Relaxed structures: Fm-3m NbN(100) on R-3m Ti8C5(01-12)

4 cells of NbN(100) on 1 of Ti8C5(01-12), with [01-1] along [01-1-1]; the film is strained by −1.8% and −2.5% in the plane and +1.0% along its normal. The learned potential PET-MAD placed the film on the substrate, for up to three pairs of terminations. DFT then relaxed up to 6 Å on each side of the interface, with the rest of the substrate held and the rest of the film rigid, and the same atoms of each slab alone.

The interface (15 C, 24 N, 24 Nb and 24 Ti atoms), relaxed in r2SCAN+rVV10:
87
Lattice="6.0741 0 0 0 6.117 0 0 0 38.4" pbc="T T F"
C 2.959 3.055 7.105
C 5.948 6.115 7.1
Ti 4.506 1.587 7.249
C 5.959 3.057 7.17
Ti 1.358 1.585 7.258
Ti 1.357 4.527 7.259
Ti 4.505 4.529 7.251
Ti 6.046 0 9.335
C 1.42 1.528 9.315
Ti 2.87 3.057 9.33
Ti 6.041 3.057 9.319
C 1.419 4.585 9.315
Ti 2.865 6.116 9.345
Ti 1.478 1.484 11.409
Ti 1.478 4.635 11.408
Ti 4.434 1.489 11.517
C 2.962 3.058 11.453
Ti 4.434 4.628 11.517
C 2.959 6.116 11.461
C 5.993 6.115 11.456
Ti 3.047 0 13.567
Ti 5.93 0 13.605
C 4.496 1.529 13.612
Ti 3.062 3.059 13.616
Ti 5.941 3.059 13.648
C 4.496 4.588 13.612
Ti 4.56 1.575 15.715
C 6.033 3.058 15.744
Ti 4.56 4.542 15.717
C 6.03 0 15.759
Ti 1.442 1.577 15.791
C 3.006 3.059 15.753
Ti 1.442 4.54 15.791
C 1.518 1.517 17.846
C 1.52 4.6 17.845
Ti 0.06 0 17.865
Ti 0.072 3.058 17.912
Ti 2.953 3.058 17.867
Ti 2.973 0 17.967
Nb 4.54 1.528 19.82
Nb 4.555 4.587 19.811
Nb 1.504 1.537 19.958
Nb 1.505 4.582 19.959
N 6.067 0.004 20.08
N 3.027 3.064 20.077
N 6.059 3.055 20.095
N 3.025 6.112 20.087
N 4.482 1.536 22.09
N 4.614 4.581 22.079
N 1.543 1.527 22.275
N 1.469 4.59 22.279
Nb 6.014 0.054 22.377
Nb 6.021 3 22.39
Nb 3.071 3.12 22.373
Nb 3.079 6.058 22.365
Nb 4.678 1.531 24.35
Nb 4.404 4.593 24.336
N 3.033 0.161 24.533
Nb 1.351 1.53 24.501
N 3.035 2.905 24.544
Nb 1.658 4.591 24.51
N 6.047 5.959 24.545
N 6.047 3.22 24.553
Nb 3.022 0.004 26.698
Nb 6.059 0.004 26.698
N 1.503 1.534 26.698
N 4.54 1.534 26.698
Nb 3.022 3.063 26.698
Nb 6.059 3.063 26.698
N 1.503 4.592 26.698
N 4.54 4.592 26.698
N 3.023 0.005 28.873
N 6.061 0.005 28.873
N 3.023 3.063 28.873
N 6.061 3.063 28.873
Nb 1.504 1.534 29.085
Nb 4.541 1.534 29.085
Nb 1.504 4.593 29.085
Nb 4.541 4.593 29.085
Nb 3.029 3.058 31.018
Nb 6.066 3.058 31.018
Nb 3.029 6.116 31.018
Nb 6.066 6.116 31.018
N 1.511 1.53 31.314
N 4.548 1.53 31.314
N 1.511 4.588 31.314
N 4.548 4.588 31.314

The strained slab of Fm-3m NbN(100) alone (24 N and 24 Nb atoms), relaxed in r2SCAN+rVV10:
48
Lattice="6.0741 0 0 0 6.117 0 0 0 25.6" pbc="T T F"
N 3.011 3.041 7.001
N 6.046 3.039 7.001
N 3.009 6.097 7.001
N 6.048 6.1 7
Nb 1.492 1.51 7.356
Nb 4.53 1.511 7.356
Nb 1.492 4.57 7.356
Nb 4.529 4.568 7.356
Nb 6.067 0.004 9.315
Nb 6.027 3.017 9.315
Nb 3.03 3.062 9.315
Nb 2.99 6.075 9.315
N 1.512 1.528 9.496
N 4.509 1.492 9.496
N 1.472 4.551 9.496
N 4.549 4.587 9.497
N 0.03 0.051 11.586
N 5.994 2.967 11.587
N 3.067 3.11 11.587
N 2.957 6.025 11.588
Nb 4.452 1.448 11.787
Nb 1.572 1.571 11.787
Nb 1.415 4.506 11.787
Nb 4.609 4.629 11.787
N 1.492 1.506 13.908
N 4.529 1.506 13.908
Nb 3.011 3.035 13.908
Nb 6.048 3.035 13.908
N 1.492 4.564 13.908
N 4.529 4.564 13.908
Nb 3.011 6.093 13.908
Nb 6.048 6.093 13.908
N 3.013 3.035 16.083
N 6.05 3.035 16.083
N 3.013 6.094 16.083
N 6.05 6.094 16.083
Nb 1.493 1.506 16.296
Nb 4.53 1.506 16.296
Nb 1.493 4.565 16.296
Nb 4.53 4.565 16.296
Nb 3.018 3.03 18.228
Nb 6.055 3.03 18.228
Nb 3.018 6.088 18.228
Nb 6.055 6.088 18.228
N 1.5 1.502 18.524
N 4.537 1.502 18.524
N 1.5 4.561 18.524
N 4.537 4.561 18.524

The interface (15 C, 24 N, 24 Nb and 24 Ti atoms), relaxed in r2SCAN+rVV10:
87
Lattice="6.0741 0 0 0 6.117 0 0 0 38.4" pbc="T T F"
C 1.436 1.53 7.077
C 1.437 4.582 7.079
Ti 0.032 3.06 7.242
Ti 2.856 6.114 7.221
Ti 2.874 3.056 7.286
Ti 0.007 6.116 7.286
Ti 1.482 1.488 9.313
Ti 4.443 1.484 9.345
C 2.949 3.057 9.304
Ti 1.482 4.628 9.313
Ti 4.444 4.632 9.345
C 2.962 6.116 9.292
C 6.019 6.115 9.303
C 4.498 1.528 11.443
Ti 3.066 3.058 11.444
C 4.499 4.586 11.442
Ti 3.049 6.116 11.392
Ti 5.929 6.116 11.437
Ti 5.944 3.057 11.482
Ti 4.563 1.572 13.542
Ti 4.563 4.543 13.542
Ti 1.446 1.572 13.641
C 3.004 3.058 13.589
C 6.042 3.058 13.59
Ti 1.446 4.543 13.642
C 6.037 6.116 13.589
Ti 0.079 0 15.733
C 1.51 1.526 15.73
Ti 0.059 3.058 15.707
Ti 2.933 3.058 15.734
C 1.508 4.589 15.731
Ti 2.948 6.115 15.781
C 6.072 0.001 17.838
C 3.084 3.062 17.838
C 3.057 0 17.861
Ti 1.575 1.492 17.866
Ti 4.534 1.489 17.928
Ti 1.572 4.625 17.868
Ti 4.536 4.631 17.932
Nb 0.045 0.013 19.924
Nb 3.085 3.068 19.935
N 4.584 1.523 19.978
N 4.597 4.606 20.003
N 1.553 1.556 20.064
N 1.542 4.576 20.086
Nb 3.033 6.116 20.051
Nb 0.019 3.053 20.232
Nb 4.66 1.638 22.212
N 2.999 3.041 22.23
N 6.052 6.096 22.195
N 3.174 0.057 22.308
Nb 1.528 1.481 22.339
Nb 4.594 4.508 22.252
N 0.151 3.12 22.432
Nb 1.61 4.693 22.377
Nb 0.191 0.032 24.367
N 4.599 1.421 24.439
Nb 3.222 3.093 24.407
N 1.567 1.701 24.529
N 4.615 4.755 24.472
Nb 2.962 0.024 24.581
Nb 5.958 3.076 24.648
N 1.551 4.469 24.551
N 0.11 0.043 26.712
N 3.147 0.043 26.712
Nb 1.628 1.572 26.712
Nb 4.665 1.572 26.712
N 0.11 3.102 26.712
N 3.147 3.102 26.712
Nb 1.628 4.631 26.712
Nb 4.665 4.631 26.712
N 1.63 1.573 28.888
N 4.667 1.573 28.888
N 1.63 4.631 28.888
N 4.667 4.631 28.888
Nb 0.11 0.044 29.1
Nb 3.147 0.044 29.1
Nb 0.11 3.102 29.1
Nb 3.147 3.102 29.1
Nb 1.635 1.567 31.032
Nb 4.672 1.567 31.032
Nb 1.635 4.626 31.032
Nb 4.672 4.626 31.032
N 0.118 0.04 31.328
N 3.155 0.04 31.328
N 0.118 3.098 31.328
N 3.155 3.098 31.328
